Relaxed structures from a DFT study of O on C's site at the Si core of the 30° Shockley partial in SiC (F-43m)

They can include metastable forms and reference structures, such as a clean host or a free molecule. Learned potentials proposed many of the starting structures, and made any amorphous part.

The host alone in the perfect supercell (288 C and 288 Si atoms), relaxed in r2SCAN:
576
Lattice="16.0065 -15.0911 0 16.0065 15.0911 0 0 0 12.3218" pbc="T T T"
C 16.007 -13.205 0
Si 17.785 -12.576 0
C 12.45 -10.69 0
C 17.785 -10.69 0
Si 14.228 -10.061 0
Si 19.564 -10.061 0
C 8.893 -8.174 0
C 14.228 -8.174 0
C 19.564 -8.174 0
Si 10.671 -7.546 0
Si 16.006 -7.546 0
Si 21.342 -7.546 0
C 10.671 -5.659 0
C 16.006 -5.659 0
C 21.342 -5.659 0
Si 7.114 -5.03 0
Si 12.45 -5.03 0
Si 17.785 -5.03 0
Si 23.121 -5.03 0
C 7.114 -3.144 0
C 12.45 -3.144 0
C 17.785 -3.144 0
C 23.121 -3.144 0
C 28.456 -3.144 0
Si 3.557 -2.515 0
Si 8.892 -2.515 0
Si 14.228 -2.515 0
Si 19.564 -2.515 0
Si 24.899 -2.515 0
C 3.557 -0.629 0
C 8.893 -0.629 0
C 14.228 -0.629 0
C 19.564 -0.629 0
C 24.899 -0.629 0
C 30.235 -0.629 0
Si 0 0 0
Si 5.335 0 0
Si 10.671 0 0
Si 16.006 0 0
Si 21.342 0 0
Si 26.678 0 0
C 5.335 1.886 0
C 10.671 1.886 0
C 16.006 1.886 0
C 21.342 1.886 0
C 26.678 1.886 0
Si 7.114 2.515 0
Si 12.45 2.515 0
Si 17.785 2.515 0
Si 23.121 2.515 0
Si 28.456 2.515 0
C 7.114 4.402 0
C 12.45 4.402 0
C 17.785 4.402 0
C 23.121 4.402 0
Si 8.893 5.03 0
Si 14.228 5.03 0
Si 19.564 5.03 0
Si 24.899 5.03 0
C 8.892 6.917 0
C 14.228 6.917 0
C 19.564 6.917 0
Si 10.671 7.546 0
Si 16.006 7.546 0
Si 21.342 7.546 0
C 10.671 9.432 0
C 16.006 9.432 0
C 21.342 9.432 0
Si 12.45 10.061 0
Si 17.785 10.061 0
C 17.785 11.947 0
Si 14.228 12.576 0
Si 15.117 -12.576 1.54
C 15.117 -10.689 1.54
C 20.453 -10.69 1.54
Si 11.56 -10.061 1.54
Si 16.896 -10.061 1.54
C 11.56 -8.174 1.54
C 16.896 -8.174 1.54
C 22.231 -8.174 1.54
Si 8.003 -7.546 1.54
Si 13.339 -7.546 1.54
Si 18.674 -7.546 1.54
C 8.003 -5.659 1.54
C 13.339 -5.659 1.54
C 18.674 -5.659 1.54
C 24.01 -5.659 1.54
Si 9.782 -5.03 1.54
Si 15.117 -5.03 1.54
Si 20.453 -5.03 1.54
Si 25.788 -5.03 1.54
C 4.446 -3.144 1.54
C 9.782 -3.144 1.54
C 15.117 -3.144 1.54
C 20.453 -3.144 1.54
C 25.788 -3.144 1.54
Si 6.225 -2.515 1.54
Si 11.56 -2.515 1.54
Si 16.896 -2.515 1.54
Si 22.231 -2.515 1.54
Si 27.567 -2.515 1.54
C 0.889 -0.629 1.54
C 6.225 -0.629 1.54
C 11.56 -0.629 1.54
C 16.896 -0.629 1.54
C 22.231 -0.629 1.54
C 27.567 -0.629 1.54
Si 2.668 0 1.54
Si 8.003 0 1.54
Si 13.339 0 1.54
Si 18.674 0 1.54
Si 24.01 0 1.54
Si 29.345 0 1.54
C 2.668 1.886 1.54
C 8.003 1.886 1.54
C 13.339 1.886 1.54
C 18.674 1.886 1.54
C 24.01 1.886 1.54
C 29.345 1.886 1.54
Si 4.446 2.515 1.54
Si 9.782 2.515 1.54
Si 15.117 2.515 1.54
Si 20.453 2.515 1.54
Si 25.788 2.515 1.54
C 9.782 4.402 1.54
C 15.117 4.402 1.54
C 20.453 4.402 1.54
C 25.788 4.402 1.54
Si 6.225 5.03 1.54
Si 11.56 5.03 1.54
Si 16.896 5.03 1.54
Si 22.231 5.03 1.54
C 11.56 6.917 1.54
C 16.896 6.917 1.54
C 22.231 6.917 1.54
Si 8.003 7.546 1.54
Si 13.339 7.546 1.54
Si 18.674 7.546 1.54
C 13.339 9.432 1.54
C 18.674 9.432 1.54
Si 15.117 10.061 1.54
Si 20.453 10.061 1.54
C 15.117 11.947 1.54
Si 16.896 12.576 1.54
C 16.007 -13.205 3.08
Si 17.785 -12.576 3.08
C 12.45 -10.69 3.08
C 17.785 -10.69 3.08
Si 14.228 -10.061 3.08
Si 19.564 -10.061 3.08
C 8.893 -8.174 3.08
C 14.228 -8.174 3.08
C 19.564 -8.174 3.08
Si 10.671 -7.546 3.08
Si 16.006 -7.546 3.08
Si 21.342 -7.546 3.08
C 10.671 -5.659 3.08
C 16.006 -5.659 3.08
C 21.342 -5.659 3.08
Si 7.114 -5.03 3.08
Si 12.45 -5.03 3.08
Si 17.785 -5.03 3.08
Si 23.121 -5.03 3.08
C 7.114 -3.144 3.08
C 12.45 -3.144 3.08
C 17.785 -3.144 3.08
C 23.121 -3.144 3.08
C 28.456 -3.144 3.08
Si 3.557 -2.515 3.08
Si 8.892 -2.515 3.08
Si 14.228 -2.515 3.08
Si 19.564 -2.515 3.08
Si 24.899 -2.515 3.08
C 3.557 -0.629 3.08
C 8.893 -0.629 3.08
C 14.228 -0.629 3.08
C 19.564 -0.629 3.08
C 24.899 -0.629 3.08
C 30.235 -0.629 3.08
Si 0 0 3.08
Si 5.335 0 3.08
Si 10.671 0 3.08
Si 16.006 0 3.08
Si 21.342 0 3.08
Si 26.678 0 3.08
C 5.335 1.886 3.08
C 10.671 1.886 3.08
C 16.006 1.886 3.08
C 21.342 1.886 3.08
C 26.678 1.886 3.08
Si 7.114 2.515 3.08
Si 12.45 2.515 3.08
Si 17.785 2.515 3.08
Si 23.121 2.515 3.08
Si 28.456 2.515 3.08
C 7.114 4.402 3.08
C 12.45 4.402 3.08
C 17.785 4.402 3.08
C 23.121 4.402 3.08
Si 8.893 5.03 3.08
Si 14.228 5.03 3.08
Si 19.564 5.03 3.08
Si 24.899 5.03 3.08
C 8.892 6.917 3.08
C 14.228 6.917 3.08
C 19.564 6.917 3.08
Si 10.671 7.546 3.08
Si 16.006 7.546 3.08
Si 21.342 7.546 3.08
C 10.671 9.432 3.08
C 16.006 9.432 3.08
C 21.342 9.432 3.08
Si 12.45 10.061 3.08
Si 17.785 10.061 3.08
C 17.785 11.947 3.08
Si 14.228 12.576 3.08
Si 15.117 -12.576 4.621
C 15.117 -10.689 4.621
C 20.453 -10.69 4.621
Si 11.56 -10.061 4.621
Si 16.896 -10.061 4.621
C 11.56 -8.174 4.621
C 16.896 -8.174 4.621
C 22.231 -8.174 4.621
Si 8.003 -7.546 4.621
Si 13.339 -7.546 4.621
Si 18.674 -7.546 4.621
C 8.003 -5.659 4.621
C 13.339 -5.659 4.621
C 18.674 -5.659 4.621
C 24.01 -5.659 4.621
Si 9.782 -5.03 4.621
Si 15.117 -5.03 4.621
Si 20.453 -5.03 4.621
Si 25.788 -5.03 4.621
C 4.446 -3.144 4.621
C 9.782 -3.144 4.621
C 15.117 -3.144 4.621
C 20.453 -3.144 4.621
C 25.788 -3.144 4.621
Si 6.225 -2.515 4.621
Si 11.56 -2.515 4.621
Si 16.896 -2.515 4.621
Si 22.231 -2.515 4.621
Si 27.567 -2.515 4.621
C 0.889 -0.629 4.621
C 6.225 -0.629 4.621
C 11.56 -0.629 4.621
C 16.896 -0.629 4.621
C 22.231 -0.629 4.621
C 27.567 -0.629 4.621
Si 2.668 0 4.621
Si 8.003 0 4.621
Si 13.339 0 4.621
Si 18.674 0 4.621
Si 24.01 0 4.621
Si 29.345 0 4.621
C 2.668 1.886 4.621
C 8.003 1.886 4.621
C 13.339 1.886 4.621
C 18.674 1.886 4.621
C 24.01 1.886 4.621
C 29.345 1.886 4.621
Si 4.446 2.515 4.621
Si 9.782 2.515 4.621
Si 15.117 2.515 4.621
Si 20.453 2.515 4.621
Si 25.788 2.515 4.621
C 9.782 4.402 4.621
C 15.117 4.402 4.621
C 20.453 4.402 4.621
C 25.788 4.402 4.621
Si 6.225 5.03 4.621
Si 11.56 5.03 4.621
Si 16.896 5.03 4.621
Si 22.231 5.03 4.621
C 11.56 6.917 4.621
C 16.896 6.917 4.621
C 22.231 6.917 4.621
Si 8.003 7.546 4.621
Si 13.339 7.546 4.621
Si 18.674 7.546 4.621
C 13.339 9.432 4.621
C 18.674 9.432 4.621
Si 15.117 10.061 4.621
Si 20.453 10.061 4.621
C 15.117 11.947 4.621
Si 16.896 12.576 4.621
C 16.007 -13.205 6.161
Si 17.785 -12.576 6.161
C 12.45 -10.69 6.161
C 17.785 -10.69 6.161
Si 14.228 -10.061 6.161
Si 19.564 -10.061 6.161
C 8.893 -8.174 6.161
C 14.228 -8.174 6.161
C 19.564 -8.174 6.161
Si 10.671 -7.546 6.161
Si 16.006 -7.546 6.161
Si 21.342 -7.546 6.161
C 10.671 -5.659 6.161
C 16.006 -5.659 6.161
C 21.342 -5.659 6.161
Si 7.114 -5.03 6.161
Si 12.45 -5.03 6.161
Si 17.785 -5.03 6.161
Si 23.121 -5.03 6.161
C 7.114 -3.144 6.161
C 12.45 -3.144 6.161
C 17.785 -3.144 6.161
C 23.121 -3.144 6.161
C 28.456 -3.144 6.161
Si 3.557 -2.515 6.161
Si 8.892 -2.515 6.161
Si 14.228 -2.515 6.161
Si 19.564 -2.515 6.161
Si 24.899 -2.515 6.161
C 3.557 -0.629 6.161
C 8.893 -0.629 6.161
C 14.228 -0.629 6.161
C 19.564 -0.629 6.161
C 24.899 -0.629 6.161
C 30.235 -0.629 6.161
Si 0 0 6.161
Si 5.335 0 6.161
Si 10.671 0 6.161
Si 16.006 0 6.161
Si 21.342 0 6.161
Si 26.678 0 6.161
C 5.335 1.886 6.161
C 10.671 1.886 6.161
C 16.006 1.886 6.161
C 21.342 1.886 6.161
C 26.678 1.886 6.161
Si 7.114 2.515 6.161
Si 12.45 2.515 6.161
Si 17.785 2.515 6.161
Si 23.121 2.515 6.161
Si 28.456 2.515 6.161
C 7.114 4.402 6.161
C 12.45 4.402 6.161
C 17.785 4.402 6.161
C 23.121 4.402 6.161
Si 8.893 5.03 6.161
Si 14.228 5.03 6.161
Si 19.564 5.03 6.161
Si 24.899 5.03 6.161
C 8.892 6.917 6.161
C 14.228 6.917 6.161
C 19.564 6.917 6.161
Si 10.671 7.546 6.161
Si 16.006 7.546 6.161
Si 21.342 7.546 6.161
C 10.671 9.432 6.161
C 16.006 9.432 6.161
C 21.342 9.432 6.161
Si 12.45 10.061 6.161
Si 17.785 10.061 6.161
C 17.785 11.947 6.161
Si 14.228 12.576 6.161
Si 15.117 -12.576 7.701
C 15.117 -10.689 7.701
C 20.453 -10.69 7.701
Si 11.56 -10.061 7.701
Si 16.896 -10.061 7.701
C 11.56 -8.174 7.701
C 16.896 -8.174 7.701
C 22.231 -8.174 7.701
Si 8.003 -7.546 7.701
Si 13.339 -7.546 7.701
Si 18.674 -7.546 7.701
C 8.003 -5.659 7.701
C 13.339 -5.659 7.701
C 18.674 -5.659 7.701
C 24.01 -5.659 7.701
Si 9.782 -5.03 7.701
Si 15.117 -5.03 7.701
Si 20.453 -5.03 7.701
Si 25.788 -5.03 7.701
C 4.446 -3.144 7.701
C 9.782 -3.144 7.701
C 15.117 -3.144 7.701
C 20.453 -3.144 7.701
C 25.788 -3.144 7.701
Si 6.225 -2.515 7.701
Si 11.56 -2.515 7.701
Si 16.896 -2.515 7.701
Si 22.231 -2.515 7.701
Si 27.567 -2.515 7.701
C 0.889 -0.629 7.701
C 6.225 -0.629 7.701
C 11.56 -0.629 7.701
C 16.896 -0.629 7.701
C 22.231 -0.629 7.701
C 27.567 -0.629 7.701
Si 2.668 0 7.701
Si 8.003 0 7.701
Si 13.339 0 7.701
Si 18.674 0 7.701
Si 24.01 0 7.701
Si 29.345 0 7.701
C 2.668 1.886 7.701
C 8.003 1.886 7.701
C 13.339 1.886 7.701
C 18.674 1.886 7.701
C 24.01 1.886 7.701
C 29.345 1.886 7.701
Si 4.446 2.515 7.701
Si 9.782 2.515 7.701
Si 15.117 2.515 7.701
Si 20.453 2.515 7.701
Si 25.788 2.515 7.701
C 9.782 4.402 7.701
C 15.117 4.402 7.701
C 20.453 4.402 7.701
C 25.788 4.402 7.701
Si 6.225 5.03 7.701
Si 11.56 5.03 7.701
Si 16.896 5.03 7.701
Si 22.231 5.03 7.701
C 11.56 6.917 7.701
C 16.896 6.917 7.701
C 22.231 6.917 7.701
Si 8.003 7.546 7.701
Si 13.339 7.546 7.701
Si 18.674 7.546 7.701
C 13.339 9.432 7.701
C 18.674 9.432 7.701
Si 15.117 10.061 7.701
Si 20.453 10.061 7.701
C 15.117 11.947 7.701
Si 16.896 12.576 7.701
C 16.007 -13.205 9.241
Si 17.785 -12.576 9.241
C 12.45 -10.69 9.241
C 17.785 -10.69 9.241
Si 14.228 -10.061 9.241
Si 19.564 -10.061 9.241
C 8.893 -8.174 9.241
C 14.228 -8.174 9.241
C 19.564 -8.174 9.241
Si 10.671 -7.546 9.241
Si 16.006 -7.546 9.241
Si 21.342 -7.546 9.241
C 10.671 -5.659 9.241
C 16.006 -5.659 9.241
C 21.342 -5.659 9.241
Si 7.114 -5.03 9.241
Si 12.45 -5.03 9.241
Si 17.785 -5.03 9.241
Si 23.121 -5.03 9.241
C 7.114 -3.144 9.241
C 12.45 -3.144 9.241
C 17.785 -3.144 9.241
C 23.121 -3.144 9.241
C 28.456 -3.144 9.241
Si 3.557 -2.515 9.241
Si 8.892 -2.515 9.241
Si 14.228 -2.515 9.241
Si 19.564 -2.515 9.241
Si 24.899 -2.515 9.241
C 3.557 -0.629 9.241
C 8.893 -0.629 9.241
C 14.228 -0.629 9.241
C 19.564 -0.629 9.241
C 24.899 -0.629 9.241
C 30.235 -0.629 9.241
Si 0 0 9.241
Si 5.335 0 9.241
Si 10.671 0 9.241
Si 16.006 0 9.241
Si 21.342 0 9.241
Si 26.678 0 9.241
C 5.335 1.886 9.241
C 10.671 1.886 9.241
C 16.006 1.886 9.241
C 21.342 1.886 9.241
C 26.678 1.886 9.241
Si 7.114 2.515 9.241
Si 12.45 2.515 9.241
Si 17.785 2.515 9.241
Si 23.121 2.515 9.241
Si 28.456 2.515 9.241
C 7.114 4.402 9.241
C 12.45 4.402 9.241
C 17.785 4.402 9.241
C 23.121 4.402 9.241
Si 8.893 5.03 9.241
Si 14.228 5.03 9.241
Si 19.564 5.03 9.241
Si 24.899 5.03 9.241
C 8.892 6.917 9.241
C 14.228 6.917 9.241
C 19.564 6.917 9.241
Si 10.671 7.546 9.241
Si 16.006 7.546 9.241
Si 21.342 7.546 9.241
C 10.671 9.432 9.241
C 16.006 9.432 9.241
C 21.342 9.432 9.241
Si 12.45 10.061 9.241
Si 17.785 10.061 9.241
C 17.785 11.947 9.241
Si 14.228 12.576 9.241
Si 15.117 -12.576 10.782
C 15.117 -10.689 10.782
C 20.453 -10.69 10.782
Si 11.56 -10.061 10.782
Si 16.896 -10.061 10.782
C 11.56 -8.174 10.782
C 16.896 -8.174 10.782
C 22.231 -8.174 10.782
Si 8.003 -7.546 10.782
Si 13.339 -7.546 10.782
Si 18.674 -7.546 10.782
C 8.003 -5.659 10.782
C 13.339 -5.659 10.782
C 18.674 -5.659 10.782
C 24.01 -5.659 10.782
Si 9.782 -5.03 10.782
Si 15.117 -5.03 10.782
Si 20.453 -5.03 10.782
Si 25.788 -5.03 10.782
C 4.446 -3.144 10.782
C 9.782 -3.144 10.782
C 15.117 -3.144 10.782
C 20.453 -3.144 10.782
C 25.788 -3.144 10.782
Si 6.225 -2.515 10.782
Si 11.56 -2.515 10.782
Si 16.896 -2.515 10.782
Si 22.231 -2.515 10.782
Si 27.567 -2.515 10.782
C 0.889 -0.629 10.782
C 6.225 -0.629 10.782
C 11.56 -0.629 10.782
C 16.896 -0.629 10.782
C 22.231 -0.629 10.782
C 27.567 -0.629 10.782
Si 2.668 0 10.782
Si 8.003 0 10.782
Si 13.339 0 10.782
Si 18.674 0 10.782
Si 24.01 0 10.782
Si 29.345 0 10.782
C 2.668 1.886 10.782
C 8.003 1.886 10.782
C 13.339 1.886 10.782
C 18.674 1.886 10.782
C 24.01 1.886 10.782
C 29.345 1.886 10.782
Si 4.446 2.515 10.782
Si 9.782 2.515 10.782
Si 15.117 2.515 10.782
Si 20.453 2.515 10.782
Si 25.788 2.515 10.782
C 9.782 4.402 10.782
C 15.117 4.402 10.782
C 20.453 4.402 10.782
C 25.788 4.402 10.782
Si 6.225 5.03 10.782
Si 11.56 5.03 10.782
Si 16.896 5.03 10.782
Si 22.231 5.03 10.782
C 11.56 6.917 10.782
C 16.896 6.917 10.782
C 22.231 6.917 10.782
Si 8.003 7.546 10.782
Si 13.339 7.546 10.782
Si 18.674 7.546 10.782
C 13.339 9.432 10.782
C 18.674 9.432 10.782
Si 15.117 10.061 10.782
Si 20.453 10.061 10.782
C 15.117 11.947 10.782
Si 16.896 12.576 10.782
